Relaxed point defects in Ca4Sr4Ba4H5F19 (P-42m)

Each is one defect in a periodic cell, named by the atoms that it adds and removes. Nearby atoms may have rearranged, and its site needn't be the most stable one. Unless it was free, the lattice is the bulk crystal's, which may come from another functional.

Na in place of one Ca atom (Ba16Ca15F76H20NaSr16, charge +1), loosely relaxed in r2SCAN:
144
Lattice="11.5926 0 0 0 11.5926 0 0 0 17.6723" pbc="T T T"
H 5.825 8.668 0.024
H 8.679 8.661 0.025
H 1.298 11.436 0.475
Ca 7.244 1.475 1.374
Ca 4.361 4.353 1.374
Ca 10.126 4.36 1.37
Ca 1.454 7.221 1.393
Ca 7.247 7.195 1.373
Ca 4.471 10.036 1.445
Ca 10.016 10.039 1.449
Na 1.445 1.913 1.551
F 3.016 11.497 2.5
F 11.501 11.519 2.454
F 5.813 2.88 2.603
F 8.675 2.88 2.6
F 0.014 5.815 2.627
F 2.886 5.815 2.63
F 5.795 5.777 2.632
F 8.695 5.779 2.636
F 2.924 8.639 2.588
F 11.567 8.642 2.589
F 5.851 11.563 2.62
F 8.646 11.563 2.626
F 2.988 3.034 2.718
F 11.5 3.037 2.714
F 5.833 8.643 2.678
F 8.658 8.644 2.681
Sr 4.331 1.432 4.027
Sr 10.161 1.431 4.02
Sr 1.452 10.164 3.963
Sr 7.243 4.32 4.081
Sr 1.45 4.359 4.117
Sr 4.344 7.213 4.103
Sr 10.149 7.215 4.105
Sr 7.244 10.132 4.132
F 0.013 11.575 5.433
F 2.883 11.575 5.446
F 2.897 2.87 5.525
F 5.787 2.875 5.499
F 8.702 2.869 5.48
F 11.59 2.87 5.528
F 2.9 5.796 5.545
F 5.8 5.774 5.522
F 8.688 5.773 5.516
F 11.59 5.795 5.544
F 0.02 8.705 5.476
F 2.881 8.701 5.462
F 5.784 8.68 5.537
F 8.708 8.683 5.528
F 5.784 11.591 5.513
F 8.709 11.591 5.512
Ba 1.451 1.418 7.143
Ba 7.248 1.443 7.168
Ba 4.341 4.315 7.174
Ba 10.138 4.317 7.169
Ba 7.253 7.237 7.174
Ba 1.451 7.263 7.174
Ba 4.318 10.141 7.152
Ba 10.166 10.143 7.154
F 0.001 2.863 8.819
F 2.893 2.864 8.823
F 5.789 2.874 8.847
F 8.699 2.875 8.844
H 0 5.793 8.831
F 2.897 5.791 8.829
H 5.787 5.789 8.834
F 8.7 5.788 8.83
F 0.01 8.714 8.847
F 2.885 8.711 8.844
F 5.791 8.701 8.815
F 8.7 8.701 8.816
F 2.883 11.578 8.843
H 5.781 11.583 8.834
F 8.708 11.586 8.831
H 0.015 11.576 8.853
Ba 4.328 1.431 10.493
Ba 10.157 1.435 10.497
Ba 1.449 4.31 10.46
Ba 7.249 4.339 10.474
Ba 4.347 7.257 10.469
Ba 10.137 7.256 10.47
Ba 1.449 10.149 10.522
Ba 7.248 10.138 10.472
F 5.783 2.895 12.128
F 8.705 2.895 12.138
F 2.902 5.775 12.108
F 5.798 5.806 12.14
F 8.688 5.807 12.141
F 11.587 5.776 12.104
F 0.02 2.871 12.175
F 2.88 2.871 12.186
F 2.904 8.697 12.173
F 5.789 8.706 12.164
F 8.698 8.705 12.175
F 11.584 8.699 12.167
F 5.79 11.581 12.155
F 8.701 11.58 12.156
F 0.007 11.589 12.265
F 2.891 11.589 12.253
Sr 7.246 1.459 13.543
Sr 1.447 7.175 13.526
Sr 4.346 4.36 13.557
Sr 10.143 4.359 13.551
Sr 7.242 7.25 13.578
Sr 4.37 10.144 13.616
Sr 10.119 10.145 13.622
Sr 1.45 1.444 13.669
F 5.811 0.04 15.039
F 8.676 0.04 15.039
F 2.922 2.9 15.031
F 5.823 2.937 14.99
F 8.672 2.936 14.989
F 11.568 2.896 15.028
F 0.001 5.765 15.03
F 2.891 5.769 15.031
F 5.791 5.807 15.024
F 8.697 5.81 15.019
F 2.916 8.604 14.974
F 11.575 8.6 14.981
F 5.805 8.707 15.062
F 8.679 8.708 15.061
F 2.908 11.564 15.317
F 11.583 11.559 15.307
Ca 1.452 9.901 16.141
Ca 4.46 1.586 16.274
Ca 10.031 1.584 16.278
Ca 1.447 4.347 16.322
Ca 7.248 4.372 16.306
Ca 4.383 7.211 16.308
Ca 10.099 7.214 16.303
Ca 7.243 10.126 16.31
H 1.609 0.272 17.624
H 2.97 2.842 17.646
H 5.837 2.9 17.63
H 8.642 2.892 17.631
H 11.502 2.896 17.642
H 2.925 8.948 17.616
H 11.572 9.022 17.624
H 5.792 5.793 17.658
H 8.697 5.787 17.655
H 0.01 5.931 17.654
H 2.893 5.879 17.657
H 5.599 11.578 17.656
H 8.878 11.578 17.663

Na in place of one Ca atom (Ba16Ca15F76H20NaSr16, atomic moments summing to 0.2 μB), relaxed in r2SCAN:
144
Lattice="11.5926 0 0 0 11.5926 0 0 0 17.6723" pbc="T T T"
H 5.79 8.676 0.003
H 8.651 8.674 0.013
H 1.245 11.575 0.148
H 2.135 11.574 0.11
Ca 7.243 1.461 1.361
Ca 4.346 4.348 1.355
Ca 10.135 4.349 1.359
Ca 1.449 7.23 1.36
Ca 7.236 7.221 1.357
Ca 4.395 10.092 1.403
Ca 10.078 10.065 1.417
Na 1.457 1.817 1.464
F 5.816 2.884 2.619
F 8.674 2.888 2.616
F 0.001 5.81 2.631
F 2.883 5.817 2.633
F 5.791 5.79 2.636
F 8.686 5.792 2.636
F 11.586 8.64 2.615
F 2.904 8.654 2.613
F 3.019 11.485 2.634
F 11.44 11.468 2.625
F 5.826 11.579 2.63
F 8.636 11.577 2.626
F 2.98 3.012 2.699
F 11.511 3.005 2.696
F 5.805 8.674 2.654
F 8.676 8.667 2.661
Sr 4.328 1.441 4.039
Sr 10.152 1.438 4.033
Sr 1.443 10.166 4.003
Sr 7.24 4.332 4.067
Sr 1.445 4.352 4.083
Sr 4.335 7.231 4.08
Sr 10.148 7.226 4.083
Sr 7.237 10.142 4.094
F 0.004 0 5.505
F 2.891 2.887 5.529
F 5.792 2.889 5.51
F 8.691 2.888 5.499
F 11.589 2.886 5.536
F 2.897 5.798 5.535
F 5.796 5.787 5.521
F 8.688 5.785 5.519
F 11.587 5.796 5.539
F 0.002 8.698 5.501
F 2.888 8.699 5.492
F 5.786 8.687 5.528
F 8.696 8.687 5.517
F 2.886 11.591 5.507
F 5.788 11.59 5.522
F 8.694 11.589 5.516
Ba 1.446 1.437 7.163
Ba 7.244 1.447 7.163
Ba 4.341 4.331 7.165
Ba 10.136 4.329 7.166
Ba 7.245 7.243 7.169
Ba 1.449 7.258 7.167
Ba 4.326 10.144 7.158
Ba 10.15 10.144 7.157
F 2.897 2.887 8.832
F 5.793 2.889 8.839
F 8.691 2.889 8.84
F 11.587 2.885 8.833
F 2.897 5.794 8.831
H 5.793 5.795 8.838
F 8.691 5.793 8.832
H 11.59 5.798 8.837
F 0 8.701 8.838
F 2.892 8.7 8.841
F 5.792 8.698 8.826
F 8.693 8.697 8.826
F 2.892 11.585 8.844
H 5.791 11.591 8.837
F 8.695 11.59 8.831
H 0.001 11.587 8.852
Ba 4.336 1.444 10.492
Ba 10.144 1.442 10.493
Ba 1.448 4.329 10.478
Ba 7.243 4.345 10.485
Ba 4.345 7.251 10.483
Ba 10.136 7.253 10.483
Ba 1.446 10.143 10.504
Ba 7.245 10.142 10.482
F 5.787 2.9 12.14
F 2.899 5.784 12.126
F 5.795 5.801 12.147
F 8.689 5.804 12.144
F 11.588 5.786 12.123
F 5.793 11.589 12.146
F 0.003 2.885 12.155
F 2.886 2.884 12.167
F 8.693 2.899 12.151
F 2.898 8.692 12.163
F 5.793 8.7 12.153
F 8.692 8.701 12.169
F 11.584 8.694 12.153
F 2.894 11.588 12.179
F 8.692 11.59 12.152
F 11.588 11.588 12.19
Sr 1.446 1.434 13.634
Sr 7.237 1.455 13.577
Sr 4.339 4.352 13.584
Sr 10.143 4.357 13.578
Sr 1.446 7.206 13.565
Sr 7.241 7.249 13.597
Sr 4.354 10.147 13.607
Sr 10.13 10.148 13.616
F 5.792 0.027 15.031
F 8.672 0.027 15.032
F 2.908 2.887 15.02
F 5.802 2.917 15.019
F 8.686 2.919 15.011
F 11.586 2.901 15.012
F 2.886 5.776 15.028
F 5.785 5.805 15.031
F 8.688 5.8 15.028
F 11.584 5.785 15.03
F 2.913 8.639 15
F 11.591 8.649 14.995
F 5.807 8.709 15.045
F 8.692 8.701 15.052
F 2.893 11.568 15.114
F 11.57 11.574 15.159
Ca 1.457 9.983 16.23
Ca 4.394 1.527 16.31
Ca 10.085 1.551 16.292
Ca 1.447 4.349 16.342
Ca 7.239 4.359 16.332
Ca 4.358 7.226 16.331
Ca 10.124 7.226 16.329
Ca 7.244 10.138 16.33
H 5.817 2.901 17.649
H 8.639 2.89 17.64
H 2.974 2.958 17.629
H 11.481 2.957 17.623
H 2.888 8.74 17.644
H 11.536 8.781 17.63
H 2.899 5.842 17.661
H 5.802 5.798 17.66
H 8.694 5.794 17.66
H 0.008 5.855 17.66
H 5.787 11.59 17.66
H 8.876 11.581 17.655

Na in place of one Ca atom (Ba32Ca31F152H40NaSr32, charge -1), relaxed in r2SCAN:
288
Lattice="11.5926 11.5926 0 -11.5926 11.5926 0 0 0 17.6723" pbc="T T T"
H 0.003 5.859 -0.001
H 2.895 5.859 -0.001
H -5.732 11.595 -0.001
H 8.631 11.595 -0.001
H -5.732 14.487 -0.001
H 8.631 14.487 0
H 0.003 20.222 -0.001
H 2.895 20.223 0
Ca -1.442 4.339 1.342
Ca 4.342 4.341 1.34
Ca -4.347 7.245 1.338
Ca 7.246 7.245 1.337
Ca 1.449 7.256 1.337
Ca -1.445 10.147 1.337
Ca 4.342 10.147 1.337
Ca 10.149 10.148 1.341
Ca -7.254 10.151 1.341
Ca -4.336 13.041 1.337
Ca 1.449 13.041 1.335
Ca 7.234 13.041 1.337
Ca -1.445 15.934 1.337
Ca 4.343 15.935 1.337
Ca 1.449 18.826 1.337
Na 1.45 1.45 1.384
F -2.906 5.804 2.635
F 0.009 5.838 2.627
F 2.89 5.841 2.628
F 5.804 5.803 2.634
F -5.788 8.686 2.635
F -2.895 8.697 2.627
F -0.004 8.715 2.634
F 2.901 8.715 2.631
F 5.793 8.697 2.629
F 8.687 8.687 2.633
F -5.755 11.601 2.627
F -2.877 11.588 2.634
F 0.007 11.599 2.629
F 2.891 11.599 2.631
F 5.775 11.588 2.632
F 8.647 11.601 2.628
F -5.752 14.482 2.628
F -2.878 14.493 2.631
F 0.007 14.483 2.631
F 2.891 14.483 2.629
F 5.775 14.494 2.634
F 8.652 14.482 2.626
F -2.895 17.385 2.629
F -0.004 17.367 2.632
F 2.902 17.367 2.634
F 5.793 17.385 2.629
F 0.009 20.24 2.628
F 2.89 20.244 2.626
F -0.099 2.995 2.691
F 2.998 2.998 2.685
F -8.598 11.494 2.689
F 11.486 11.486 2.692
Sr -1.437 1.448 4.037
Sr 1.449 4.334 4.036
Sr -10.145 10.155 4.036
Sr -7.259 13.041 4.035
Sr -1.446 7.246 4.056
Sr 4.345 7.245 4.056
Sr -4.347 10.146 4.056
Sr 1.449 10.148 4.06
Sr 7.243 10.146 4.056
Sr -1.444 13.041 4.06
Sr 4.343 13.04 4.06
Sr -4.347 15.937 4.056
Sr 1.449 15.936 4.06
Sr 7.244 15.937 4.057
Sr -1.446 18.835 4.056
Sr 4.345 18.836 4.056
F 0.003 0.003 5.543
F -2.902 2.9 5.506
F 0.004 2.894 5.538
F 2.895 2.894 5.526
F -5.797 5.795 5.521
F -2.9 5.798 5.516
F -0.002 5.8 5.518
F 2.901 5.8 5.517
F 5.798 5.798 5.517
F -8.692 8.69 5.506
F -5.794 8.693 5.515
F -2.897 8.695 5.509
F 0.001 8.698 5.517
F 2.897 8.698 5.507
F 5.795 8.695 5.519
F 8.692 8.691 5.505
F -8.698 11.595 5.537
F -5.793 11.59 5.518
F -2.894 11.593 5.517
F 0.002 11.594 5.522
F 2.897 11.593 5.52
F 5.792 11.594 5.519
F 8.69 11.588 5.517
F -5.792 14.493 5.516
F -2.894 14.489 5.507
F 0.001 14.489 5.52
F 2.897 14.489 5.51
F 5.792 14.489 5.517
F -2.897 17.387 5.519
F 0.001 17.385 5.519
F 2.897 17.384 5.517
F -0.004 20.282 5.517
Ba 1.453 1.452 7.173
Ba -1.448 4.341 7.161
Ba 4.34 4.34 7.16
Ba -4.345 7.247 7.166
Ba 1.451 7.241 7.164
Ba 7.248 7.247 7.167
Ba -7.251 10.144 7.161
Ba -1.453 10.139 7.169
Ba 4.347 10.14 7.17
Ba 10.144 10.144 7.162
Ba -4.351 13.043 7.163
Ba 1.451 13.043 7.173
Ba 7.253 13.045 7.163
Ba -1.452 15.939 7.17
Ba 4.348 15.94 7.169
Ba 1.453 18.846 7.163
F -2.899 2.899 8.831
F -0.002 2.901 8.839
F 2.903 2.901 8.839
H -5.796 5.796 8.838
F -2.899 5.796 8.834
H -0.001 5.8 8.832
F 2.9 5.798 8.83
H 5.797 5.797 8.835
F -8.692 8.692 8.831
F -5.795 8.693 8.834
F -2.897 8.694 8.836
F 0.001 8.693 8.834
F 2.899 8.693 8.834
F 5.797 8.694 8.835
F 8.695 8.693 8.835
F -8.691 11.589 8.839
H -5.793 11.591 8.832
F -2.899 11.592 8.834
H -0.001 11.592 8.839
F 2.899 11.592 8.837
H 5.796 11.592 8.835
F 8.692 11.591 8.831
H 11.588 11.588 8.84
F -5.793 14.492 8.83
F -2.898 14.49 8.834
F 0 14.491 8.837
F 2.9 14.491 8.837
F 5.798 14.491 8.835
F -2.899 17.389 8.835
H 0 17.389 8.835
F 2.898 17.39 8.834
F -0.001 20.284 8.831
Ba -1.452 1.451 10.491
Ba -4.341 4.345 10.497
Ba 1.453 4.345 10.492
Ba -1.449 7.242 10.497
Ba 4.345 7.244 10.498
Ba -7.247 7.251 10.497
Ba -10.141 10.14 10.491
Ba -4.35 10.142 10.496
Ba 1.451 10.137 10.5
Ba 7.252 10.141 10.498
Ba -7.246 13.044 10.492
Ba -1.455 13.043 10.5
Ba 4.351 13.042 10.499
Ba -4.348 15.937 10.498
Ba 1.451 15.943 10.499
Ba -1.451 18.843 10.498
F -0.004 2.901 12.134
F 2.902 2.902 12.145
F -5.796 5.796 12.148
F 0.002 5.795 12.149
F 5.797 5.795 12.149
F -8.691 11.588 12.134
F -5.796 11.593 12.149
F 11.589 11.588 12.13
F -2.898 2.897 12.161
F -2.897 5.796 12.152
F 2.898 5.796 12.151
F -8.695 8.694 12.161
F -5.796 8.694 12.152
F -2.898 8.694 12.16
F -0.001 8.692 12.153
F 2.899 8.693 12.163
F 5.797 8.694 12.151
F 8.695 8.695 12.162
F -2.9 11.591 12.153
F 0 11.592 12.15
F 2.899 11.592 12.152
F 5.799 11.591 12.151
F 8.695 11.593 12.151
F -5.796 14.489 12.151
F -2.9 14.491 12.163
F 0 14.491 12.152
F 2.899 14.491 12.161
F 5.799 14.491 12.153
F -2.898 17.389 12.151
F 0 17.39 12.151
F 2.899 17.391 12.153
F 0.002 20.287 12.151
Sr 1.449 1.449 13.591
Sr -1.443 4.342 13.613
Sr 4.343 4.342 13.612
Sr -4.347 7.244 13.611
Sr 1.449 7.238 13.614
Sr 7.245 7.245 13.611
Sr -7.25 10.149 13.613
Sr -1.449 10.142 13.61
Sr 4.349 10.142 13.609
Sr 10.149 10.148 13.612
Sr -4.354 13.041 13.614
Sr 1.449 13.041 13.607
Sr 7.252 13.04 13.614
Sr -1.449 15.941 13.61
Sr 4.349 15.941 13.609
Sr 1.449 18.844 13.614
F 0.008 0.008 15.009
F -2.898 2.901 15.038
F 0.01 2.889 15.01
F 2.89 2.889 15.011
F -2.898 5.795 15.033
F -0.004 5.796 15.037
F 2.903 5.797 15.035
F 5.798 5.797 15.035
F -8.691 8.694 15.038
F -5.796 8.693 15.033
F -2.896 8.695 15.036
F 0.003 8.696 15.034
F 2.896 8.697 15.036
F 5.795 8.695 15.034
F 8.694 8.693 15.036
F -8.703 11.601 15.009
F -5.795 11.588 15.037
F -2.895 11.595 15.034
F 0.001 11.593 15.035
F 2.897 11.593 15.033
F 5.794 11.594 15.036
F 8.694 11.587 15.035
F -5.795 14.495 15.035
F -2.895 14.488 15.036
F 0.002 14.489 15.033
F 2.898 14.489 15.035
F 5.794 14.487 15.034
F -2.896 17.387 15.034
F 0.003 17.386 15.036
F 2.896 17.386 15.034
F 5.795 17.387 15.036
F -0.004 20.286 15.035
Ca -1.444 7.243 16.338
Ca 4.342 7.243 16.338
Ca -4.349 10.148 16.338
Ca 1.45 10.146 16.333
Ca 7.247 10.148 16.338
Ca -1.446 13.042 16.333
Ca 4.344 13.041 16.333
Ca -4.348 15.934 16.338
Ca 1.449 15.935 16.333
Ca 7.248 15.934 16.338
Ca -1.444 18.839 16.338
Ca 4.342 18.84 16.338
Ca -1.428 1.448 16.362
Ca 1.449 4.326 16.361
Ca -10.144 10.164 16.361
Ca -7.266 13.041 16.361
H -0.114 3.011 17.614
H 3.013 3.013 17.613
H -8.58 11.478 17.613
H 11.478 11.477 17.615
H -2.909 5.807 17.664
H 5.808 5.807 17.666
H -5.785 8.683 17.664
H -2.893 8.699 17.67
H 0 8.727 17.666
H 2.898 8.728 17.666
H 5.792 8.698 17.67
H 8.683 8.682 17.665
H -2.864 11.592 17.666
H 0.01 11.602 17.669
H 2.888 11.602 17.668
H 5.762 11.592 17.667
H -2.864 14.49 17.666
H 0.01 14.48 17.668
H 2.888 14.48 17.669
H 5.763 14.49 17.666
H -2.893 17.384 17.67
H 0 17.354 17.667
H 2.898 17.355 17.666
H 5.791 17.383 17.669
